Relaxed structures from a DFT study of these cases:
- Mo(CO)6 adsorbed on a full inhibitor layer of 1-octanethiol (bound by OctSH + OH* → C8H17S* + H2O; 4.5 per nm²) on amorphous Al2O3 with 7.2 OH per nm²
- the reaction [C8H17S]* + Mo(CO)6 → [C8H17S]Mo(CO)5* + CO at a full inhibitor layer of 1-octanethiol (bound by OctSH + OH* → C8H17S* + H2O; 4.5 per nm²) on amorphous Al2O3 with 7.2 OH per nm²
- the reaction Mo(CO)6 → Mo(CO)5* + CO at a full inhibitor layer of 1-octanethiol (bound by OctSH + OH* → C8H17S* + H2O; 4.5 per nm²) on amorphous Al2O3 with 7.2 OH per nm²
- Mo(CO)6 adsorbed on a full inhibitor layer of 1-octanethiol (bound by OctSH + OH* → C8H17S* + H2O; 4.5 per nm²), less one molecule per cell, on amorphous Al2O3 with 7.2 OH per nm²
- the reaction [C8H17S]* + Mo(CO)6 → [C8H17S]Mo(CO)5* + CO at a full inhibitor layer of 1-octanethiol (bound by OctSH + OH* → C8H17S* + H2O; 4.5 per nm²), less one molecule per cell, on amorphous Al2O3 with 7.2 OH per nm²
- the reaction Mo(CO)6 → Mo(CO)5* + CO at a full inhibitor layer of 1-octanethiol (bound by OctSH + OH* → C8H17S* + H2O; 4.5 per nm²), less one molecule per cell, on amorphous Al2O3 with 7.2 OH per nm²

They can include metastable forms and reference structures, such as a clean host or a free molecule. Learned potentials proposed many of the starting structures, and made any amorphous part.

A slab (Al36C46H94MoO62S5), relaxed in r2SCAN+rVV10 with the first 52 atoms held:
244
Lattice="10.3634 0 0 -0.0736 10.699 0 0 0 37.5" pbc="T T F"
H 0.559 4.656 6
H 9.607 0.713 6.199
H 5.632 10.403 6.731
O 0.467 5.129 6.829
O 9.748 10.666 6.761
H 9.216 6.821 7.071
O 5.081 10.394 7.52
H 5.85 3.325 7.611
H 1.074 0.032 7.696
O 8.667 6.339 7.703
O 9.895 2.857 7.856
O 7.309 9.059 7.923
O 7.394 1.112 8.008
O 5.21 2.731 8.013
O 2.407 3.369 8.13
Al 9.449 4.684 8.081
Al 1.776 5.05 8.104
O 2.843 6.349 8.106
Al 8.641 10.293 8.097
O 1.708 0.529 8.281
Al 1.059 2.227 8.485
Al 5.694 1.061 8.626
O 7.882 4.029 8.639
O 9.609 8.793 8.656
Al 5.698 9.097 8.78
Al 8.473 2.212 8.85
Al 8.071 7.672 8.858
O 3.776 9.044 9.201
Al 3.864 3.176 9.336
O 0.419 4.942 9.326
O 9.387 0.712 9.424
Al 3.141 7.388 9.432
O 4.031 1.361 9.509
O 6.329 7.542 9.528
Al 2.936 10.63 9.5
O 5.972 10.427 9.972
Al 6.879 4.149 10.114
O 0.801 2.328 10.245
O 5.134 4.168 10.174
Al 10.305 8.272 10.16
O 1.593 7.613 10.329
O 9.011 7.104 10.36
O 7.605 2.534 10.503
O 2.728 4.054 10.619
Al 0.226 0.58 10.739
O 4.096 6.629 10.674
Al 0.954 4.024 10.782
O 1.936 10.629 10.955
O 7.274 5.504 11.122
Al 5.875 6.843 11.183
O 9.971 9.604 11.252
Al 4.009 4.947 11.604
Al 8.894 5.905 11.684
Al 5.875 10.15 11.653
O 10.049 4.529 11.906
Al 8.065 1.874 12.09
Al 1.994 7.248 12.068
O 9.742 1.27 12.219
O 6.393 8.504 12.168
O 6.852 0.669 12.54
O 2.47 5.627 12.59
O 5.244 5.976 12.635
O 0.351 7.458 12.733
Al 2.575 10.442 12.664
O 4.429 10.584 12.653
O 4.514 3.616 12.797
Al 10.105 9.12 12.905
O 2.823 8.552 12.972
O 7.729 3.209 13.191
O 2.37 1.444 13.376
O 8.623 5.917 13.433
O 0.928 10.219 13.52
Al 0.43 1.239 13.721
Al 6.089 3.505 13.756
Al 9.493 4.309 13.804
Al 3.595 2.567 13.864
Al 7.048 8.559 13.891
O 8.814 8.565 13.939
Al 5.639 0.422 14.022
O 0.135 2.903 14.232
Al 2.179 5.34 14.316
Al 5.202 6.215 14.355
Al 9.738 6.941 14.442
O 5.228 2.051 14.501
O 0.487 5.511 14.604
Al 2.981 8.251 14.722
O 6.86 10.157 14.75
O 2.781 3.764 14.936
O 3.464 6.528 14.885
O 6.104 7.547 14.87
O 6.113 4.803 14.954
O 9.573 0.819 15.073
O 8.714 4.04 15.536
H 2.188 3.333 15.631
S 3.978 10.069 15.634
Al 9.596 2.518 15.833
S 0.985 8.315 15.84
Al 8.205 10.599 15.813
O 8.635 6.677 15.947
Al 7.53 5.241 16.038
H 8.368 7.544 16.335
H 1.214 6.149 16.825
O 8.449 9.218 16.848
H 4.945 8.255 16.898
C 4.806 9.315 17.108
H 5.803 9.757 17.149
S 7.702 1.66 17.203
S 1.067 2.316 17.176
C 1.336 7.155 17.223
H 9.307 9.201 17.284
H 2.38 7.285 17.518
H 0.875 4.63 17.833
S 6.428 5.241 17.987
H 9.734 7.324 18.066
H 2.951 9.623 18.153
H 3.222 3.71 18.321
H 4.422 1.015 18.419
C 1.076 3.705 18.37
C 0.407 7.375 18.406
C 4.017 9.583 18.383
H 7.112 7.532 18.451
H 0.618 9.538 18.558
C 8.364 0.969 18.783
H 9.455 1.051 18.757
H 8.026 10.611 18.776
C 7.042 6.613 19.04
C 4.513 0.157 19.098
H 0.261 3.553 19.078
C 2.425 3.741 19.072
H 0.53 6.524 19.083
H 4.163 8.731 19.061
C 0.66 8.648 19.202
H 5.578 0.073 19.343
H 2.659 5.864 19.354
H 8.043 6.374 19.41
H 1.682 8.622 19.597
H 2.521 2.825 19.661
H 8.378 3.694 19.672
H 6.707 1.853 19.8
H 5.069 6.94 19.816
C 7.762 1.653 19.997
C 2.653 4.954 19.967
H 9.034 8.937 19.974
H 2.68 0.651 20.114
C 6.083 6.799 20.208
C 3.722 0.426 20.374
H 3.667 4.882 20.376
C 10.05 8.796 20.361
H 4.47 2.435 20.539
C 8.411 2.943 20.472
H 6.486 8.894 20.531
H 9.465 2.765 20.724
H 0.082 0.19 20.778
H 7.788 0.932 20.826
H 0.649 5.271 20.75
H 6.047 5.872 20.794
H 10.026 7.853 20.924
H 3.618 10.215 20.99
C 1.672 5.132 21.122
C 6.447 7.965 21.12
C 4.321 1.564 21.191
C 0.039 9.93 21.313
H 6.621 3.637 21.415
H 2.122 7.22 21.384
H 5.325 1.274 21.52
H 7.457 7.82 21.521
C 7.665 3.451 21.697
H 1.645 4.218 21.729
H 8.206 5.54 21.667
H 1.077 9.811 21.652
H 4.455 8.298 21.857
C 2.066 6.312 22.001
H 2.498 2.268 22.111
H 8.442 10.106 22.167
C 5.46 8.141 22.268
C 3.517 1.99 22.411
H 7.631 2.643 22.443
H 4.296 3.988 22.429
C 8.232 4.693 22.365
H 3.085 6.146 22.373
C 9.474 9.983 22.515
H 9.285 4.533 22.613
H 5.951 10.206 22.625
H 0.136 6.805 22.836
H 5.402 7.206 22.842
H 9.908 1.35 22.986
H 9.498 9.014 23.031
H 3.406 1.143 23.1
C 4.185 3.155 23.134
C 1.147 6.568 23.186
C 5.805 9.288 23.211
H 5.206 2.862 23.404
H 6.395 5.205 23.354
C 9.872 0.388 23.51
H 1.7 8.618 23.513
C 7.447 5.041 23.624
H 8.039 7.105 23.695
H 6.765 9.085 23.7
H 1.05 5.649 23.775
H 3.778 9.718 23.762
H 0.514 0.227 23.921
H 2.45 3.996 24.111
C 1.666 7.683 24.083
H 7.856 0.691 24.241
H 7.444 4.171 24.296
H 2.704 7.457 24.348
C 4.735 9.532 24.265
C 3.446 3.634 24.372
C 7.963 6.254 24.383
O -0.007 3.479 24.531
C 8.847 0.45 24.633
H 5.289 0.898 24.633
H 8.983 6.059 24.729
H 3.98 4.448 24.868
H 4.587 8.618 24.853
H 3.327 2.824 25.098
H 10.18 8.135 25.136
H 8.697 10.188 25.15
H 6.059 6.85 25.224
C 5.028 10.686 25.214
H 9.096 1.203 25.382
C 0.857 7.884 25.355
C 7.075 6.626 25.561
H 3.027 0.435 25.655
C 10.312 3.497 25.672
H 5.952 10.482 25.766
H 0.853 6.97 25.956
H 1.269 8.685 25.973
H 7.451 7.5 26.097
C 3.958 0.227 26.192
H 7.005 5.802 26.276
H 3.708 10.045 26.814
H 4.161 1.071 26.855
O 7.167 2.578 27.472
O 0.758 0.357 27.586
C 0.446 1.453 27.626
C 8.263 2.879 27.578
Mo 10.24 3.426 27.716
C 1.851 4.001 27.788
O 2.944 4.327 27.817
C 9.675 5.397 27.887
O 9.364 6.486 28.029
C 10.181 3.272 29.765
O 10.151 3.176 30.902

A slab (Al36C46H94MoO62S5), relaxed in r2SCAN+rVV10 with the first 52 atoms held:
244
Lattice="10.3634 0 0 -0.0736 10.699 0 0 0 37.5" pbc="T T F"
H 0.559 4.656 6
H 9.607 0.713 6.199
H 5.632 10.403 6.731
O 0.467 5.129 6.829
O 9.748 10.666 6.761
H 9.216 6.821 7.071
O 5.081 10.394 7.52
H 5.85 3.325 7.611
H 1.074 0.032 7.696
O 8.667 6.339 7.703
O 9.895 2.857 7.856
O 7.309 9.059 7.923
O 7.394 1.112 8.008
O 5.21 2.731 8.013
O 2.407 3.369 8.13
Al 9.449 4.684 8.081
Al 1.776 5.05 8.104
O 2.843 6.349 8.106
Al 8.641 10.293 8.097
O 1.708 0.529 8.281
Al 1.059 2.227 8.485
Al 5.694 1.061 8.626
O 7.882 4.029 8.639
O 9.609 8.793 8.656
Al 5.698 9.097 8.78
Al 8.473 2.212 8.85
Al 8.071 7.672 8.858
O 3.776 9.044 9.201
Al 3.864 3.176 9.336
O 0.419 4.942 9.326
O 9.387 0.712 9.424
Al 3.141 7.388 9.432
O 4.031 1.361 9.509
O 6.329 7.542 9.528
Al 2.936 10.63 9.5
O 5.972 10.427 9.972
Al 6.879 4.149 10.114
O 0.801 2.328 10.245
O 5.134 4.168 10.174
Al 10.305 8.272 10.16
O 1.593 7.613 10.329
O 9.011 7.104 10.36
O 7.605 2.534 10.503
O 2.728 4.054 10.619
Al 0.226 0.58 10.739
O 4.096 6.629 10.674
Al 0.954 4.024 10.782
O 1.936 10.629 10.955
O 7.274 5.504 11.122
Al 5.875 6.843 11.183
O 9.971 9.604 11.252
Al 4.009 4.947 11.604
Al 8.894 5.905 11.685
Al 5.875 10.148 11.652
O 10.05 4.53 11.907
Al 8.065 1.874 12.089
Al 1.995 7.248 12.069
O 9.742 1.27 12.219
O 6.393 8.502 12.166
O 6.851 0.669 12.538
O 2.471 5.627 12.592
O 5.243 5.976 12.634
O 4.428 10.582 12.65
O 0.352 7.458 12.735
Al 2.575 10.441 12.664
O 4.512 3.617 12.798
Al 10.107 9.12 12.905
O 2.822 8.551 12.975
O 7.728 3.208 13.19
O 2.37 1.443 13.378
O 8.625 5.918 13.434
O 0.928 10.219 13.521
Al 0.431 1.24 13.722
Al 6.089 3.502 13.756
Al 9.498 4.311 13.804
Al 3.594 2.567 13.866
Al 7.05 8.555 13.888
O 8.816 8.566 13.939
Al 5.638 0.419 14.019
O 0.139 2.903 14.233
Al 2.181 5.341 14.319
Al 5.202 6.213 14.354
Al 9.74 6.943 14.444
O 5.226 2.048 14.499
O 0.49 5.514 14.606
Al 2.975 8.25 14.727
O 6.861 10.153 14.743
O 2.782 3.764 14.94
O 3.465 6.528 14.888
O 6.116 7.537 14.869
O 6.112 4.801 14.952
O 9.576 0.821 15.075
O 8.717 4.044 15.53
H 2.189 3.342 15.638
S 3.987 10.061 15.634
Al 9.593 2.521 15.832
Al 8.203 10.601 15.805
O 8.64 6.679 15.95
S 0.981 8.319 15.851
Al 7.532 5.243 16.031
H 8.372 7.545 16.337
O 8.445 9.226 16.849
H 1.171 6.158 16.857
H 4.968 8.232 16.865
C 4.828 9.289 17.09
H 5.824 9.731 17.131
S 7.672 1.668 17.173
S 1.045 2.336 17.2
C 1.311 7.165 17.247
H 9.294 9.22 17.3
H 2.358 7.279 17.54
H 0.799 4.641 17.879
S 6.444 5.227 17.983
H 9.712 7.375 18.09
H 2.977 9.567 18.147
H 4.451 0.971 18.407
C 1.021 3.716 18.407
H 3.168 3.765 18.359
C 0.385 7.411 18.43
C 4.045 9.539 18.37
H 7.158 7.506 18.458
H 0.635 9.569 18.571
C 8.287 0.982 18.772
H 9.377 1.066 18.78
H 7.954 10.622 18.757
C 7.081 6.583 19.041
H 4.205 8.686 19.043
C 4.527 0.115 19.089
H 0.211 3.536 19.114
C 2.37 3.772 19.11
H 0.491 6.56 19.11
C 0.658 8.684 19.222
H 5.585 0.031 19.361
H 2.579 5.895 19.424
H 8.081 6.329 19.406
H 1.679 8.641 19.619
H 6.611 1.913 19.727
H 2.484 2.849 19.685
H 8.334 3.694 19.73
H 5.113 6.91 19.821
H 2.662 0.588 20.041
C 7.647 1.665 19.969
C 2.579 4.976 20.024
H 9.034 9.001 19.993
C 6.128 6.77 20.212
C 3.697 0.375 20.339
H 3.592 4.908 20.437
C 10.051 8.866 20.381
C 8.326 2.916 20.503
H 6.532 8.865 20.535
H 4.372 2.408 20.571
H 0.115 0.266 20.718
H 7.603 0.928 20.782
H 9.369 2.694 20.766
H 0.568 5.265 20.797
H 6.094 5.844 20.798
H 3.581 10.16 20.948
H 10.024 7.94 20.972
C 6.487 7.937 21.123
C 4.233 1.515 21.195
C 1.589 5.127 21.175
C 0.053 10.029 21.293
H 6.55 3.662 21.437
H 2.02 7.212 21.473
H 7.492 7.793 21.538
H 5.232 1.257 21.563
H 1.089 9.905 21.636
C 7.576 3.407 21.733
H 1.564 4.2 21.762
H 8.287 5.444 21.774
H 4.483 8.248 21.826
H 2.321 2.059 22.026
C 1.964 6.296 22.078
H 8.465 10.288 22.165
C 5.483 8.105 22.255
C 3.342 1.86 22.378
H 7.48 2.574 22.443
H 3.894 3.93 22.506
C 8.196 4.589 22.458
H 2.98 6.136 22.461
C 9.501 10.162 22.501
H 5.904 10.184 22.627
H 9.965 1.549 22.843
H 9.219 4.338 22.769
H 5.427 7.172 22.83
H 0.013 6.74 22.887
H 3.26 0.989 23.043
H 9.515 9.223 23.071
C 3.849 3.058 23.17
C 5.789 9.256 23.203
C 1.025 6.534 23.253
C 9.95 0.617 23.423
H 6.339 5.188 23.359
H 4.881 2.874 23.491
H 1.543 8.597 23.544
C 7.371 4.983 23.677
H 6.754 9.085 23.697
H 3.741 9.598 23.742
H 0.613 0.471 23.783
H 8.002 7.036 23.757
H 0.948 5.618 23.852
H 1.935 3.5 24.092
C 1.502 7.677 24.14
C 4.701 9.441 24.25
H 7.977 0.943 24.267
C 2.982 3.371 24.38
H 7.308 4.123 24.353
C 7.913 6.182 24.439
H 2.532 7.474 24.446
C 9.001 0.764 24.604
H 5.125 0.822 24.661
H 8.929 5.96 24.78
H 4.584 8.51 24.818
H 3.303 4.287 24.885
H 3.02 2.553 25.103
H 9.982 8.164 25.111
C 4.944 10.585 25.221
H 8.918 10.553 25.211
H 9.289 1.594 25.253
H 6.021 6.78 25.31
C 0.647 7.912 25.378
C 7.045 6.566 25.628
H 2.933 0.199 25.744
H 5.898 10.432 25.738
H 0.612 7.017 26.006
H 1.045 8.728 25.985
H 7.425 7.451 26.144
C 3.891 0.013 26.24
O 5.943 2.903 26.161
H 7.001 5.752 26.357
O 3.597 6.806 26.826
H 3.712 9.791 26.818
H 4.064 0.83 26.945
C 5.322 3.374 26.996
C 3.84 5.868 27.431
O 1.545 2.851 27.536
C 2.521 3.327 27.887
Mo 4.262 4.2 28.549
C 5.989 5.096 29.211
O 6.947 5.596 29.577
C 4.67 2.528 29.675
C 3.238 5.012 30.136
O 4.895 1.6 30.299
O 2.678 5.457 31.024

A slab (Al36C46H94MoO62S5), relaxed in r2SCAN+rVV10 with the first 52 atoms held:
244
Lattice="10.3634 0 0 -0.0736 10.699 0 0 0 37.5" pbc="T T F"
H 0.559 4.656 6
H 9.607 0.713 6.199
H 5.632 10.403 6.731
O 0.467 5.129 6.829
O 9.748 10.666 6.761
H 9.216 6.821 7.071
O 5.081 10.394 7.52
H 5.85 3.325 7.611
H 1.074 0.032 7.696
O 8.667 6.339 7.703
O 9.895 2.857 7.856
O 7.309 9.059 7.923
O 7.394 1.112 8.008
O 5.21 2.731 8.013
O 2.407 3.369 8.13
Al 9.449 4.684 8.081
Al 1.776 5.05 8.104
O 2.843 6.349 8.106
Al 8.641 10.293 8.097
O 1.708 0.529 8.281
Al 1.059 2.227 8.485
Al 5.694 1.061 8.626
O 7.882 4.029 8.639
O 9.609 8.793 8.656
Al 8.473 2.212 8.85
Al 5.698 9.097 8.78
Al 8.071 7.672 8.858
O 3.776 9.044 9.201
Al 3.864 3.176 9.336
O 0.419 4.942 9.326
O 9.387 0.712 9.424
Al 3.141 7.388 9.432
O 4.031 1.361 9.509
O 6.329 7.542 9.528
Al 2.936 10.63 9.5
O 5.972 10.427 9.972
Al 6.879 4.149 10.114
O 0.801 2.328 10.245
O 5.134 4.168 10.174
Al 10.305 8.272 10.16
O 1.593 7.613 10.329
O 9.011 7.104 10.36
O 7.605 2.534 10.503
O 2.728 4.054 10.619
Al 0.226 0.58 10.739
O 4.096 6.629 10.674
Al 0.954 4.024 10.782
O 1.936 10.629 10.955
O 7.274 5.504 11.122
Al 5.875 6.843 11.183
O 9.971 9.604 11.252
Al 4.009 4.947 11.604
Al 8.893 5.904 11.684
Al 5.873 10.147 11.652
O 10.047 4.527 11.904
Al 8.064 1.875 12.09
Al 1.99 7.247 12.066
O 9.738 1.268 12.221
O 6.39 8.506 12.175
O 6.854 0.667 12.541
O 2.468 5.626 12.586
O 5.246 5.978 12.64
O 4.427 10.588 12.649
O 0.346 7.458 12.731
Al 2.57 10.443 12.667
O 4.521 3.616 12.791
Al 10.101 9.121 12.905
O 2.822 8.546 12.97
O 7.73 3.211 13.191
O 2.359 1.455 13.348
O 8.618 5.911 13.432
O 0.922 10.219 13.524
Al 0.428 1.24 13.722
Al 3.596 2.56 13.848
Al 6.092 3.515 13.759
Al 9.49 4.303 13.802
Al 7.042 8.566 13.903
O 8.809 8.564 13.936
Al 5.645 0.433 14.014
O 0.134 2.901 14.234
Al 2.176 5.329 14.309
Al 5.209 6.218 14.361
Al 9.741 6.936 14.428
O 5.233 2.06 14.5
O 0.483 5.5 14.592
Al 2.99 8.222 14.715
O 6.854 10.167 14.767
O 2.782 3.755 14.917
O 3.469 6.505 14.884
O 6.097 7.557 14.885
O 6.12 4.809 14.965
O 9.574 0.828 15.093
O 8.711 4.03 15.541
S 3.911 10.108 15.525
H 2.186 3.321 15.611
Al 9.61 2.527 15.846
S 0.999 8.273 15.833
Al 8.201 10.606 15.827
O 8.664 6.676 15.946
Al 7.546 5.25 16.038
H 8.406 7.544 16.339
O 8.478 9.212 16.836
H 0.893 6.139 16.916
S 1.113 2.342 17.147
H 5.588 9.554 17.146
C 1.286 7.106 17.23
H 9.349 9.201 17.244
C 4.514 9.743 17.22
S 7.731 1.637 17.268
H 2.365 7.008 17.374
H 4.035 8.816 17.546
H 3.173 4.411 17.572
H 4.736 1.108 17.763
S 6.523 5.293 18.017
C 4.243 0.202 18.136
H 3.166 0.391 18.088
H 0.693 4.547 18.088
H 0.94 9.694 18.217
C 1.301 3.689 18.379
H 7.443 7.524 18.369
H 9.892 7.602 18.362
C 2.779 4.029 18.52
C 0.613 7.584 18.508
H 9.497 0.863 18.732
H 3.314 3.093 18.703
C 8.405 0.867 18.808
H 7.983 10.534 18.803
C 7.286 6.645 18.999
C 1.103 8.943 18.999
H 2.191 8.901 19.141
H 0.904 3.314 19.321
H 2.914 6.045 19.315
H 0.794 6.82 19.273
H 8.258 6.31 19.371
H 8.699 3.531 19.518
C 3.115 5.016 19.639
H 5.668 10.471 19.629
C 4.588 10.657 19.58
H 4.196 4.972 19.799
H 5.418 7.362 19.782
H 6.877 1.812 19.981
H 4.107 9.747 19.962
C 7.944 1.588 20.063
H 4.777 2.046 20.068
C 6.374 6.985 20.167
H 9.718 9.297 20.212
C 0.444 9.407 20.297
H 3.226 1.321 20.42
C 8.704 2.862 20.388
H 0.63 10.477 20.425
C 4.308 1.14 20.474
H 9.752 2.606 20.593
H 6.134 6.061 20.707
H 7.159 8.944 20.671
H 8.052 0.889 20.905
H 1.328 5.024 20.851
C 2.391 4.778 20.958
H 2.426 3.713 21.223
C 6.963 7.981 21.161
H 7.143 4.007 21.314
H 9.261 5.371 21.28
H 0.736 7.574 21.372
H 7.935 7.614 21.513
C 0.925 8.643 21.528
C 8.117 3.586 21.593
H 2.017 8.743 21.61
H 3.106 6.644 21.747
H 5.789 0.656 21.948
C 4.736 0.965 21.923
H 1.739 0.827 22.015
H 5.121 8.699 22.013
C 9.027 4.693 22.111
C 2.982 5.608 22.089
H 5.095 3.054 22.259
H 3.993 5.247 22.316
C 6.026 8.177 22.348
H 4.169 0.144 22.382
H 7.925 2.859 22.392
H 9.983 4.251 22.419
H 0.08 1.124 22.54
H 5.682 7.19 22.686
H 9.598 9.359 22.666
C 4.571 2.228 22.756
H 3.514 2.516 22.788
C 1.079 0.844 22.884
C 0.277 9.07 22.85
H 7.453 5.867 22.988
H 1.124 5.934 23.12
C 8.449 5.503 23.267
H 6.931 9.919 23.266
C 2.143 5.603 23.358
H 9.063 6.398 23.427
H 1.439 1.638 23.545
H 0.237 8.205 23.521
C 6.62 8.905 23.546
C 0.987 10.197 23.599
H 2.043 4.574 23.731
H 2.016 9.889 23.823
H 7.529 8.383 23.872
H 6.165 1.84 24.135
H 2.787 7.518 24.073
C 5.098 2.085 24.177
O 8.665 1.339 24.441
H 4.74 9.52 24.401
H 7.703 3.871 24.461
H 5.346 4.21 24.525
C 2.707 6.493 24.455
C 8.34 4.751 24.588
H 0.496 10.312 24.572
H 4.608 1.235 24.664
H 3.731 6.177 24.685
C 5.634 8.96 24.706
H 9.334 4.377 24.868
H 5.286 7.941 24.917
C 4.885 3.343 25.007
H 3.819 3.56 25.119
H 6.814 6.053 25.404
C 9.107 1.37 25.493
H 0.833 6.768 25.517
C 7.782 5.634 25.696
C 1.867 6.474 25.723
H 6.481 10.597 25.816
H 8.453 6.47 25.91
H 5.313 3.251 26.008
C 6.188 9.555 25.991
H 1.838 5.47 26.154
O 2.479 1.282 26.258
H 7.1 9.014 26.267
H 2.259 7.151 26.484
H 7.632 5.082 26.627
C 1.413 1.274 26.666
H 4.276 10.043 26.885
C 5.181 9.482 27.132
O 9.696 8.814 27.205
H 4.887 8.445 27.317
C 9.711 9.953 27.279
Mo 9.862 1.304 27.401
C 10.026 3.346 27.578
O 10.145 4.471 27.723
C 7.935 1.439 28.108
H 5.58 9.887 28.062
O 6.868 1.566 28.492
C 0.202 1.113 29.323
O 0.591 0.991 30.388

A slab (Al36C40H94O56S5), relaxed in r2SCAN+rVV10 with the first 52 atoms held:
231
Lattice="10.3634 0 0 -0.0736 10.699 0 0 0 35" pbc="T T F"
H 0.559 4.656 6
H 9.607 0.713 6.199
H 5.632 10.403 6.731
O 0.467 5.129 6.829
O 9.748 10.666 6.761
H 9.216 6.821 7.071
O 5.081 10.394 7.52
H 5.85 3.325 7.611
H 1.074 0.032 7.696
O 8.667 6.339 7.703
O 9.895 2.857 7.856
O 7.309 9.059 7.923
O 7.394 1.112 8.008
O 5.21 2.731 8.013
O 2.407 3.369 8.13
Al 9.449 4.684 8.081
Al 1.776 5.05 8.104
O 2.843 6.349 8.106
Al 8.641 10.293 8.097
O 1.708 0.529 8.281
Al 1.059 2.227 8.485
Al 5.694 1.061 8.626
O 7.882 4.029 8.639
O 9.609 8.793 8.656
Al 8.473 2.212 8.85
Al 5.698 9.097 8.78
Al 8.071 7.672 8.858
O 3.776 9.044 9.201
Al 3.864 3.176 9.336
O 0.419 4.942 9.326
O 9.387 0.712 9.424
Al 3.141 7.388 9.432
O 4.031 1.361 9.509
O 6.329 7.542 9.528
Al 2.936 10.63 9.5
O 5.972 10.427 9.972
Al 6.879 4.149 10.114
O 0.801 2.328 10.245
O 5.134 4.168 10.174
Al 10.305 8.272 10.16
O 1.593 7.613 10.329
O 9.011 7.104 10.36
O 7.605 2.534 10.503
O 2.728 4.054 10.619
Al 0.226 0.58 10.739
O 4.096 6.629 10.674
Al 0.954 4.024 10.781
O 1.936 10.629 10.955
O 7.274 5.504 11.122
Al 5.875 6.843 11.183
O 9.971 9.604 11.252
Al 4.009 4.947 11.604
Al 5.872 10.14 11.644
Al 8.892 5.903 11.677
O 10.046 4.523 11.906
Al 8.054 1.883 12.089
Al 1.991 7.247 12.072
O 9.73 1.271 12.222
O 6.394 8.498 12.156
O 6.825 0.692 12.512
O 2.462 5.622 12.587
O 5.246 5.97 12.634
O 4.426 10.564 12.64
O 0.346 7.459 12.731
Al 2.573 10.425 12.697
O 4.495 3.626 12.817
Al 10.099 9.118 12.903
O 2.811 8.532 13.009
O 7.7 3.204 13.197
O 2.357 1.436 13.393
O 8.614 5.914 13.419
O 0.91 10.216 13.541
Al 0.407 1.237 13.728
Al 6.072 3.52 13.779
Al 9.508 4.32 13.798
Al 3.568 2.573 13.87
Al 7.042 8.559 13.88
O 8.806 8.557 13.926
Al 5.629 0.451 13.978
O 0.148 2.904 14.243
Al 2.165 5.339 14.314
Al 5.191 6.222 14.35
Al 9.715 6.941 14.424
O 5.193 2.051 14.514
O 0.474 5.517 14.59
O 6.85 10.172 14.687
Al 2.963 8.212 14.767
O 3.455 6.495 14.891
O 6.06 7.578 14.855
O 2.768 3.769 14.955
O 6.103 4.825 14.98
O 9.541 0.846 15.09
O 8.713 4.06 15.494
H 2.182 3.433 15.689
S 4.141 9.892 15.657
Al 9.566 2.544 15.826
Al 8.129 10.655 15.804
O 8.604 6.7 15.922
S 0.972 8.246 15.88
Al 7.541 5.224 16.057
H 8.357 7.553 16.342
H 2.199 0.104 16.665
O 8.505 9.319 16.839
C 3.254 0.071 16.937
H 3.649 1.09 16.951
H 9.457 9.284 16.987
S 7.503 1.754 17.064
H 0.648 6.18 17.085
S 0.903 2.563 17.318
C 1.128 7.125 17.347
H 2.189 6.945 17.538
H 6.272 7.453 17.558
S 6.837 5.16 18.169
H 3.014 9.056 18.213
H 9.759 7.984 18.255
C 3.413 10.075 18.268
H 4.49 9.963 18.415
C 6.633 6.971 18.47
C 0.441 7.81 18.519
H 9.703 3.93 18.567
H 8.995 0.824 18.72
C 0.367 3.596 18.741
H 7.609 7.403 18.707
H 0.893 8.798 18.668
C 7.99 1.25 18.76
H 1.004 4.481 18.754
H 6.977 10.042 18.76
H 1.799 0.228 19.309
H 5.996 0.659 19.274
H 8.028 2.179 19.334
C 7.012 0.258 19.359
H 4.68 6.83 19.363
C 2.878 0.105 19.456
H 3.287 1.122 19.506
C 5.667 7.24 19.611
H 10.191 6.15 19.736
H 5.541 8.328 19.682
C 0.429 7.058 19.843
H 0.008 1.864 19.963
C 0.477 2.846 20.062
H 1.441 6.749 20.135
H 1.531 2.657 20.29
H 9.191 8.276 20.587
H 2.689 9.047 20.692
C 3.075 10.072 20.763
C 7.238 10.646 20.827
H 9.177 3.918 20.919
C 10.181 7.943 20.924
H 4.159 9.969 20.903
H 6.075 5.616 20.965
C 6.119 6.71 20.966
H 0.418 8.857 21.026
H 8.324 10.598 20.986
H 7.175 6.971 21.124
H 6.864 9.643 21.06
C 10.188 3.604 21.214
H 0.383 4.526 21.409
H 5.624 1.052 21.566
H 7.138 1.923 21.712
H 1.469 0.21 21.817
C 6.686 0.928 21.815
H 4.223 7.146 21.893
C 2.545 0.061 21.979
H 2.973 1.068 22.075
C 5.289 7.289 22.107
H 5.435 8.375 22.122
H 9.4 6.396 22.201
H 9.537 1.87 22.316
C 10.045 7.278 22.285
C 10.111 2.789 22.499
H 0.662 6.909 22.616
H 0.755 2.464 22.785
H 5.384 4.638 22.938
H 3.087 5.659 22.956
H 8.477 8.55 23.025
H 2.254 8.989 23.185
C 6.8 0.448 23.255
C 9.478 8.223 23.334
C 2.681 9.997 23.28
H 6.334 10.122 23.315
H 3.274 3.204 23.36
H 8.455 3.841 23.387
H 10.093 9.133 23.37
H 7.858 0.373 23.54
C 5.63 6.722 23.483
H 3.757 9.852 23.454
H 6.72 6.712 23.598
C 9.485 3.562 23.652
C 5.074 5.322 23.739
H 10.026 4.508 23.784
H 5.011 1.421 23.94
C 3.554 5.288 23.874
C 3.029 3.893 24.173
H 1.073 0.17 24.293
C 6.055 1.314 24.26
H 6.475 2.329 24.263
H 1.945 3.886 24.299
H 5.246 7.394 24.261
C 2.064 10.694 24.487
H 2.587 0.989 24.598
H 5.515 4.922 24.661
H 3.252 5.98 24.67
H 8.784 6.715 24.7
C 9.402 7.62 24.729
H 8.947 1.854 24.85
C 9.484 2.802 24.971
H 0.039 7.29 25.034
H 3.478 3.492 25.086
H 0.152 2.532 25.233
H 7.822 8.895 25.482
H 5.613 10.42 25.648
C 6.093 0.74 25.67
H 1.749 8.924 25.697
C 8.839 8.598 25.751
H 9.446 9.507 25.795
C 2.228 9.904 25.777
H 7.824 3.831 25.867
H 7.138 0.636 25.985
H 3.284 9.737 26.004
C 8.864 3.589 26.119
H 9.382 4.55 26.217
H 4.262 1.61 26.434
H 1.783 10.422 26.628
C 5.325 1.575 26.684
H 5.696 2.603 26.706
H 8.808 8.168 26.754
H 8.386 1.888 27.378
C 8.915 2.841 27.444
H 5.416 1.167 27.693
H 9.948 2.624 27.727
H 8.461 3.414 28.253
